Relaxed structures from a DFT study of SiClN(CH3)2 adsorbed on Si-terminated NbSi2(10-12)

They can include metastable forms and reference structures, such as a clean host or a free molecule. Learned potentials proposed many of the starting structures, and made any amorphous part.

A slab (C2ClH6NNb27Si61), relaxed in rev-vdW-DF2 with the first 45 atoms held:
98
Lattice="14.3393 0 0 -4.658 10.7008 0 0 0 25" pbc="T T F"
Si 10.837 1.617 6
Si 6.56 2.243 6.037
Si -0.275 5.184 6
Si 9.787 5.81 6.037
Si 2.952 8.751 6
Si -1.325 9.377 6.037
Si 13.782 0.504 6.487
Si 2.67 4.071 6.487
Si 5.897 7.638 6.487
Nb 8.364 0.541 6.881
Si 4.105 1.081 6.863
Nb 11.592 4.108 6.881
Si 7.332 4.648 6.863
Nb 0.479 7.674 6.881
Si 10.559 8.215 6.863
Nb 0.284 2.986 7.313
Nb 3.511 6.553 7.313
Nb 6.738 10.12 7.313
Nb 1.702 0.082 7.744
Nb 4.929 3.648 7.744
Nb 8.156 7.215 7.744
Si 9.119 3.031 7.763
Si -1.993 6.598 7.763
Si 1.234 10.165 7.763
Si 12.238 1.901 8.138
Si 1.126 5.468 8.138
Si 4.353 9.035 8.138
Si 6.803 2.023 8.588
Si 2.526 2.649 8.626
Si 10.03 5.59 8.588
Si 5.753 6.216 8.626
Si -1.082 9.157 8.588
Si 8.981 9.783 8.626
Si 9.748 0.911 9.076
Si -1.364 4.478 9.076
Si 1.863 8.045 9.076
Nb 4.331 0.947 9.47
Si 0.071 1.487 9.451
Nb 7.558 4.514 9.47
Si 3.298 5.054 9.451
Nb 10.785 8.081 9.47
Si 6.525 8.621 9.451
Nb 10.589 3.393 9.901
Nb -0.523 6.96 9.901
Nb 2.704 10.526 9.901
Nb 12.01 0.495 10.304
Si 5.079 3.423 10.319
Nb 0.893 4.057 10.307
Si 8.317 7.01 10.341
Nb 4.113 7.625 10.295
Si -2.792 10.559 10.325
Si 8.226 2.295 10.704
Si 11.467 5.85 10.692
Si 0.339 9.435 10.71
Si 12.831 3.063 11.178
Si 1.722 6.63 11.181
Si 9.186 9.554 11.196
Si 4.95 10.192 11.163
Si 2.722 2.427 11.27
Si 5.925 6.006 11.282
Si 5.705 1.317 11.709
Si 8.958 4.87 11.69
Si -2.144 8.434 11.697
Nb 0.289 1.376 12.041
Nb 3.534 4.941 12.038
Nb 6.763 8.528 12.091
Si 10.45 1.903 12.222
Si -0.645 5.459 12.215
Si 2.569 9.048 12.209
Nb 3.364 0.195 12.416
Nb 6.585 3.753 12.395
Nb 9.835 7.344 12.422
Si 12.238 0.292 12.912
Nb 7.964 0.886 12.859
Si 1.146 3.79 12.948
Nb 11.189 4.459 12.861
Si 4.323 7.387 12.907
Nb 0.086 8.019 12.87
Si -3.657 9.783 13.137
Si 4.223 2.629 13.214
Si 7.467 6.152 13.269
Si 12.816 2.633 13.59
Si 8.905 3.292 13.598
Si 1.699 6.162 13.579
Si -2.165 6.851 13.604
Si 4.967 9.788 13.577
Si 1.034 10.429 13.609
Si 8.22 8.325 14.254
N 7.596 6.727 15.127
H 5.569 7.357 15.293
H 9.557 5.982 15.468
C 6.316 6.801 15.873
C 8.592 6.037 15.985
Cl 8.387 9.564 15.977
H 5.938 5.783 16.06
H 8.247 5.017 16.215
H 6.485 7.316 16.831
H 8.706 6.605 16.921

A slab (C2ClH6NNb27Si61), relaxed in rev-vdW-DF2 with the first 45 atoms held:
98
Lattice="14.3393 0 0 -4.658 10.7008 0 0 0 25" pbc="T T F"
Si 10.837 1.617 6
Si 6.56 2.243 6.037
Si -0.275 5.184 6
Si 9.787 5.81 6.037
Si 2.952 8.751 6
Si -1.325 9.377 6.037
Si 13.782 0.504 6.487
Si 2.67 4.071 6.487
Si 5.897 7.638 6.487
Nb 8.364 0.541 6.881
Si 4.105 1.081 6.863
Nb 11.592 4.108 6.881
Si 7.332 4.648 6.863
Nb 0.479 7.674 6.881
Si 10.559 8.215 6.863
Nb 0.284 2.986 7.313
Nb 3.511 6.553 7.313
Nb 6.738 10.12 7.313
Nb 1.702 0.082 7.744
Nb 4.929 3.648 7.744
Nb 8.156 7.215 7.744
Si 9.119 3.031 7.763
Si -1.993 6.598 7.763
Si 1.234 10.165 7.763
Si 12.238 1.901 8.138
Si 1.126 5.468 8.138
Si 4.353 9.035 8.138
Si 6.803 2.023 8.588
Si 2.526 2.649 8.626
Si 10.03 5.59 8.588
Si 5.753 6.216 8.626
Si -1.082 9.157 8.588
Si 8.981 9.783 8.626
Si 9.748 0.911 9.076
Si -1.364 4.478 9.076
Si 1.863 8.045 9.076
Nb 4.331 0.947 9.47
Si 0.071 1.487 9.451
Nb 7.558 4.514 9.47
Si 3.298 5.054 9.451
Nb 10.785 8.081 9.47
Si 6.525 8.621 9.451
Nb 10.589 3.393 9.901
Nb -0.523 6.96 9.901
Nb 2.704 10.526 9.901
Nb 12.007 0.485 10.296
Si 5.066 3.426 10.312
Nb 0.892 4.061 10.309
Si 8.319 7.007 10.317
Nb 4.131 7.621 10.314
Si -2.8 10.562 10.323
Si 8.235 2.3 10.705
Si 11.45 5.865 10.705
Si 0.336 9.436 10.71
Si 2.72 2.428 11.244
Si 12.837 3.064 11.18
Si 1.72 6.639 11.181
Si 4.944 10.196 11.176
Si 5.976 5.991 11.297
Si 9.184 9.569 11.254
Si 5.702 1.313 11.699
Si -2.172 8.47 11.713
Si 8.892 4.913 11.796
Nb 0.309 1.384 12.042
Nb 3.529 4.957 12.034
Nb 6.758 8.539 12.028
Si 10.486 1.889 12.198
Si -0.641 5.463 12.217
Si 2.573 9.027 12.217
Nb 3.36 0.207 12.41
Nb 6.565 3.719 12.402
Nb 9.83 7.342 12.397
Nb 11.199 4.458 12.849
Si 12.267 0.233 12.931
Nb 7.967 0.887 12.853
Si 1.159 3.797 12.949
Nb 0.087 8.028 12.87
Si 4.384 7.372 12.956
Si 4.179 2.633 13.212
Si -3.693 9.77 13.216
Si 7.456 6.369 13.301
Si 12.813 2.613 13.581
Si 1.692 6.164 13.578
Si -2.176 6.849 13.588
Si 4.93 9.757 13.583
Si 1.047 10.429 13.61
Si 8.906 3.256 13.67
Si 6.784 4.639 14.766
N 8.362 3.959 15.501
H 9.513 5.742 15.528
H 7.411 2.089 15.878
C 9.287 4.894 16.186
C 8.099 2.786 16.381
H 10.225 4.369 16.428
Cl 5.614 5.162 16.423
H 9.047 2.267 16.59
H 8.822 5.263 17.114
H 7.646 3.126 17.325

A slab (C2ClH6NNb27Si61), relaxed in rev-vdW-DF2 with the first 45 atoms held:
98
Lattice="14.3393 0 0 -4.658 10.7008 0 0 0 25" pbc="T T F"
Si 10.837 1.617 6
Si 6.56 2.243 6.037
Si -0.275 5.184 6
Si 9.787 5.81 6.037
Si 2.952 8.751 6
Si -1.325 9.377 6.037
Si 13.782 0.504 6.487
Si 2.67 4.071 6.487
Si 5.897 7.638 6.487
Nb 8.364 0.541 6.881
Si 4.105 1.081 6.863
Nb 11.592 4.108 6.881
Si 7.332 4.648 6.863
Nb 0.479 7.674 6.881
Si 10.559 8.215 6.863
Nb 0.284 2.986 7.313
Nb 3.511 6.553 7.313
Nb 6.738 10.12 7.313
Nb 1.702 0.082 7.744
Nb 4.929 3.648 7.744
Nb 8.156 7.215 7.744
Si 9.119 3.031 7.763
Si -1.993 6.598 7.763
Si 1.234 10.165 7.763
Si 12.238 1.901 8.138
Si 1.126 5.468 8.138
Si 4.353 9.035 8.138
Si 6.803 2.023 8.588
Si 2.526 2.649 8.626
Si 10.03 5.59 8.588
Si 5.753 6.216 8.626
Si -1.082 9.157 8.588
Si 8.981 9.783 8.626
Si 9.748 0.911 9.076
Si -1.364 4.478 9.076
Si 1.863 8.045 9.076
Nb 4.331 0.947 9.47
Si 0.071 1.487 9.451
Nb 7.558 4.514 9.47
Si 3.298 5.054 9.451
Nb 10.785 8.081 9.47
Si 6.525 8.621 9.451
Nb 10.589 3.393 9.901
Nb -0.523 6.96 9.901
Nb 2.704 10.526 9.901
Nb 12.013 0.488 10.304
Si 5.081 3.425 10.332
Nb 0.892 4.062 10.309
Si 8.318 6.989 10.322
Nb 4.118 7.625 10.306
Si -2.8 10.562 10.329
Si 8.217 2.297 10.723
Si 11.449 5.87 10.706
Si 0.332 9.437 10.716
Si 2.723 2.434 11.247
Si 12.836 3.066 11.184
Si 5.948 5.997 11.233
Si 1.718 6.633 11.181
Si 4.968 10.175 11.154
Si 9.191 9.564 11.252
Si 5.716 1.327 11.652
Si 8.926 4.898 11.713
Si -2.18 8.467 11.721
Nb 0.307 1.383 12.041
Nb 3.53 4.95 12.03
Nb 6.774 8.512 12.034
Si 10.465 1.888 12.213
Si -0.649 5.47 12.222
Si 2.596 8.996 12.22
Nb 3.362 0.222 12.433
Nb 9.808 7.335 12.416
Nb 6.559 3.763 12.479
Nb 7.962 0.86 12.848
Si 12.266 0.245 12.94
Si 1.147 3.79 12.945
Nb 11.201 4.467 12.851
Si 4.413 7.326 12.947
Nb 0.083 8.011 12.873
Si 4.226 2.655 13.213
Si 7.404 6.225 13.19
Si -3.696 9.778 13.218
Si 4.961 9.739 13.546
Si 1.03 10.401 13.537
Si 12.817 2.62 13.588
Si 1.691 6.158 13.577
Si -2.191 6.855 13.607
Si 8.965 3.286 13.673
Si 6.87 2.333 14.711
N 8.416 3.136 15.531
H 7.534 5.053 15.742
H 9.453 1.296 15.757
C 9.289 2.227 16.317
C 8.217 4.391 16.292
H 9.183 4.902 16.428
Cl 5.716 2.031 16.468
H 10.259 2.717 16.501
H 8.805 1.995 17.277
H 7.781 4.155 17.274

A slab (C2ClH6NNb27Si61), relaxed in rev-vdW-DF2 with the first 45 atoms held:
98
Lattice="14.3393 0 0 -4.658 10.7008 0 0 0 25" pbc="T T F"
Si 10.837 1.617 6
Si 6.56 2.243 6.037
Si -0.275 5.184 6
Si 9.787 5.81 6.037
Si 2.952 8.751 6
Si -1.325 9.377 6.037
Si 13.782 0.504 6.487
Si 2.67 4.071 6.487
Si 5.897 7.638 6.487
Nb 8.364 0.541 6.881
Si 4.105 1.081 6.863
Nb 11.592 4.108 6.881
Si 7.332 4.648 6.863
Nb 0.479 7.674 6.881
Si 10.559 8.215 6.863
Nb 0.284 2.986 7.313
Nb 3.511 6.553 7.313
Nb 6.738 10.12 7.313
Nb 1.702 0.082 7.744
Nb 4.929 3.648 7.744
Nb 8.156 7.215 7.744
Si 9.119 3.031 7.763
Si -1.993 6.598 7.763
Si 1.234 10.165 7.763
Si 12.238 1.901 8.138
Si 1.126 5.468 8.138
Si 4.353 9.035 8.138
Si 6.803 2.023 8.588
Si 2.526 2.649 8.626
Si 10.03 5.59 8.588
Si 5.753 6.216 8.626
Si -1.082 9.157 8.588
Si 8.981 9.783 8.626
Si 9.748 0.911 9.076
Si -1.364 4.478 9.076
Si 1.863 8.045 9.076
Nb 4.331 0.947 9.47
Si 0.071 1.487 9.451
Nb 7.558 4.514 9.47
Si 3.298 5.054 9.451
Nb 10.785 8.081 9.47
Si 6.525 8.621 9.451
Nb 10.589 3.393 9.901
Nb -0.523 6.96 9.901
Nb 2.704 10.526 9.901
Nb 11.999 0.494 10.306
Si 5.09 3.436 10.311
Nb 0.902 4.056 10.307
Si 8.311 6.988 10.317
Nb 4.123 7.614 10.295
Si -2.786 10.56 10.337
Si 8.221 2.301 10.703
Si 11.446 5.871 10.704
Si 0.318 9.435 10.714
Si 12.832 3.071 11.177
Si 5.952 5.997 11.246
Si 1.719 6.629 11.173
Si 9.159 9.544 11.201
Si 4.956 10.193 11.169
Si 2.724 2.412 11.323
Si 5.671 1.321 11.741
Si 8.947 4.895 11.704
Si -2.188 8.467 11.725
Nb 0.29 1.378 12.024
Nb 3.534 4.966 12.026
Nb 6.761 8.509 12.04
Si 10.465 1.893 12.206
Si -0.667 5.455 12.196
Si 2.619 9.011 12.194
Nb 6.609 3.772 12.377
Nb 9.81 7.329 12.397
Nb 3.288 0.185 12.528
Nb 7.973 0.886 12.843
Nb 0.084 8.006 12.846
Si 12.273 0.218 12.945
Si 1.112 3.806 12.932
Nb 11.193 4.45 12.858
Si 4.394 7.349 12.938
Si 7.43 6.201 13.198
Si -3.809 9.764 13.171
Si 4.305 2.791 13.255
Si 12.774 2.574 13.575
Si 8.921 3.282 13.589
Si 1.707 6.174 13.576
Si -2.179 6.837 13.594
Si 4.937 9.744 13.561
Si 1.053 10.374 13.594
Si 4.601 1.236 14.961
H 1.932 2.26 15.145
N 3.02 0.431 15.166
H 0.968 0.82 15.557
H -0.803 9.229 15.63
C 1.949 1.305 15.689
H -2.571 9.334 15.804
C -1.626 9.88 15.955
H 2.108 1.505 16.763
Cl 5.308 1.814 16.849
H -1.511 10.106 17.03

A slab (C2ClH6NNb27Si61), relaxed in rev-vdW-DF2 with the first 45 atoms held:
98
Lattice="14.3393 0 0 -4.658 10.7008 0 0 0 25" pbc="T T F"
Si 10.837 1.617 6
Si 6.56 2.243 6.037
Si -0.275 5.184 6
Si 9.787 5.81 6.037
Si 2.952 8.751 6
Si -1.325 9.377 6.037
Si 13.782 0.504 6.487
Si 2.67 4.071 6.487
Si 5.897 7.638 6.487
Nb 8.364 0.541 6.881
Si 4.105 1.081 6.863
Nb 11.592 4.108 6.881
Si 7.332 4.648 6.863
Nb 0.479 7.674 6.881
Si 10.559 8.215 6.863
Nb 0.284 2.986 7.313
Nb 3.511 6.553 7.313
Nb 6.738 10.12 7.313
Nb 1.702 0.082 7.744
Nb 4.929 3.648 7.744
Nb 8.156 7.215 7.744
Si 9.119 3.031 7.763
Si -1.993 6.598 7.763
Si 1.234 10.165 7.763
Si 12.238 1.901 8.138
Si 1.126 5.468 8.138
Si 4.353 9.035 8.138
Si 6.803 2.023 8.588
Si 2.526 2.649 8.626
Si 10.03 5.59 8.588
Si 5.753 6.216 8.626
Si -1.082 9.157 8.588
Si 8.981 9.783 8.626
Si 9.748 0.911 9.076
Si -1.364 4.478 9.076
Si 1.863 8.045 9.076
Nb 4.331 0.947 9.47
Si 0.071 1.487 9.451
Nb 7.558 4.514 9.47
Si 3.298 5.054 9.451
Nb 10.785 8.081 9.47
Si 6.525 8.621 9.451
Nb 10.589 3.393 9.901
Nb -0.523 6.96 9.901
Nb 2.704 10.526 9.901
Nb 12.004 0.497 10.312
Si 5.085 3.426 10.319
Nb 0.892 4.058 10.317
Si 8.302 6.99 10.32
Nb 4.122 7.628 10.303
Si -2.797 10.565 10.317
Si 8.212 2.308 10.703
Si 0.338 9.449 10.7
Si 11.441 5.853 10.765
Si 2.731 2.433 11.249
Si 12.829 3.082 11.191
Si 5.954 6.001 11.244
Si 1.73 6.627 11.163
Si 9.183 9.562 11.22
Si 4.954 10.196 11.177
Si 5.7 1.333 11.71
Si 8.946 4.91 11.694
Si -2.181 8.472 11.705
Nb 0.314 1.39 12.036
Nb 3.541 4.949 12.036
Nb 6.761 8.509 12.031
Si 10.497 1.859 12.191
Si -0.644 5.449 12.211
Si 2.591 9.028 12.204
Nb 3.355 0.207 12.411
Nb 6.584 3.78 12.41
Nb 9.791 7.352 12.463
Nb 7.96 0.861 12.847
Nb 0.118 8.048 12.835
Si 4.393 7.349 12.941
Si 12.313 0.163 12.953
Si 1.177 3.807 12.96
Nb 11.178 4.438 12.998
Si 4.182 2.64 13.219
Si 7.425 6.204 13.232
Si -3.718 9.81 13.19
Si 8.886 3.199 13.465
Si 12.818 2.545 13.561
Si 1.739 6.204 13.559
Si -2.053 6.934 13.583
Si 4.896 9.706 13.573
Si 1.039 10.43 13.594
Si 10.327 6.672 14.871
N 10.825 5.009 15.408
H -1.414 5.361 15.637
H 8.782 4.491 15.787
C 9.778 4.338 16.225
C 12.088 4.918 16.19
H 9.981 3.257 16.28
H 12.313 3.856 16.373
Cl 10.012 7.735 16.66
H 9.775 4.756 17.247
H -2.358 5.438 17.158
